Relaxed structures: P-4m2 AlGaAs2(100) [zincblende (110)] on F-43m SiGe(110)

1 cell of AlGaAs2(100) on 1 of SiGe(110), with [010] along [1-10]; the film is strained by −2.1% and −2.5% in the plane and +1.6% along its normal. The learned potential PET-MAD placed the film on the substrate, for up to three pairs of terminations. DFT then relaxed up to 6 Å on each side of the interface, with the rest of the substrate held and the rest of the film rigid, and the same atoms of each slab alone.

The strained slab of P-4m2 AlGaAs2(100) [zincblende (110)] alone (6 Al, 12 As and 6 Ga atoms), relaxed in r2SCAN+rVV10:
24
Lattice="3.9106 0 0 0 5.5305 0 0 0 35.84" pbc="T T F"
As 1.948 3.204 6.489
Al 3.903 2.007 7.178
Ga 1.949 4.324 8.691
As 3.904 0.23 8.805
Al 3.904 1.591 10.838
As 1.949 3.017 10.792
Ga 1.948 4.343 12.85
As 3.904 0.235 12.85
Al 3.905 1.576 14.879
As 1.95 2.979 14.879
As 3.904 0.235 16.908
Ga 1.948 4.343 16.908
Al 3.905 1.576 18.937
As 1.95 2.979 18.937
As 3.904 0.235 20.966
Ga 1.948 4.343 20.966
Al 3.905 1.576 22.995
As 1.95 2.979 22.995
As 3.908 0.264 25.05
Ga 1.952 4.364 24.992
As 1.954 2.98 27.01
Al 3.91 1.563 27.159
Ga 1.948 4.771 28.614
As 3.904 0.412 29.336

The interface (6 Al, 12 As, 6 Ga, 12 Ge, 2 H and 12 Si atoms), relaxed in r2SCAN+rVV10:
50
Lattice="3.9106 0 0 0 5.5305 0 0 0 60.48" pbc="T T F"
H 0.014 0.519 6.636
H 1.962 3.64 6.606
Si 0.007 1.399 7.843
Ge 1.963 2.748 7.858
Ge 0.007 0.002 9.778
Si 1.961 4.153 9.777
Si 0.003 1.384 11.731
Ge 1.959 2.767 11.733
Ge 0 0 13.686
Si 1.955 4.148 13.686
Si 0 1.383 15.642
Ge 1.955 2.765 15.642
Ge 0 0 17.597
Si 1.955 4.148 17.597
Si 0 1.383 19.552
Ge 1.955 2.765 19.552
Ge 0 0 21.508
Si 1.955 4.148 21.508
Si 0 1.383 23.463
Ge 1.955 2.765 23.463
Ge 3.909 0 25.413
Si 1.953 4.148 25.425
Si 3.906 1.38 27.365
Ge 1.951 2.76 27.384
Ge 3.904 0.031 29.331
Si 1.949 4.196 29.306
Ga 3.903 1.486 31.271
As 1.948 2.937 31.318
Al 1.946 4.34 33.336
As 3.902 0.222 33.358
Ga 3.902 1.569 35.382
As 1.946 2.988 35.368
As 3.903 0.209 37.405
Al 1.947 4.336 37.405
Ga 3.901 1.573 39.434
As 1.946 2.996 39.434
As 3.903 0.209 41.463
Al 1.947 4.336 41.463
Ga 3.901 1.573 43.491
As 1.946 2.996 43.492
As 3.903 0.209 45.52
Al 1.947 4.336 45.521
Ga 3.901 1.573 47.549
As 1.946 2.996 47.549
As 3.902 0.239 49.597
Al 1.946 4.353 49.559
As 1.95 2.992 51.583
Ga 3.906 1.558 51.698
Al 1.941 4.77 53.211
As 3.898 0.433 53.896

The strained slab of P-4m2 AlGaAs2(100) [zincblende (110)] alone (6 Al, 12 As and 6 Ga atoms), relaxed in r2SCAN+rVV10:
24
Lattice="3.9106 0 0 0 5.5305 0 0 0 35.84" pbc="T T F"
As 1.943 3.172 6.495
Ga 3.899 1.992 7.214
Al 1.944 4.318 8.678
As 3.9 0.211 8.823
Ga 3.9 1.592 10.845
As 1.944 3.02 10.783
As 3.9 0.213 12.843
Al 1.944 4.34 12.844
Ga 3.898 1.577 14.872
As 1.943 3 14.872
As 3.9 0.213 16.901
Al 1.944 4.34 16.901
Ga 3.898 1.577 18.93
As 1.943 3 18.93
As 3.9 0.213 20.959
Al 1.944 4.34 20.959
Ga 3.898 1.577 22.988
As 1.943 3 22.988
As 3.898 0.243 25.036
Al 1.943 4.357 24.998
As 1.947 2.997 27.021
Ga 3.903 1.562 27.137
Al 1.938 4.774 28.649
As 3.894 0.437 29.335
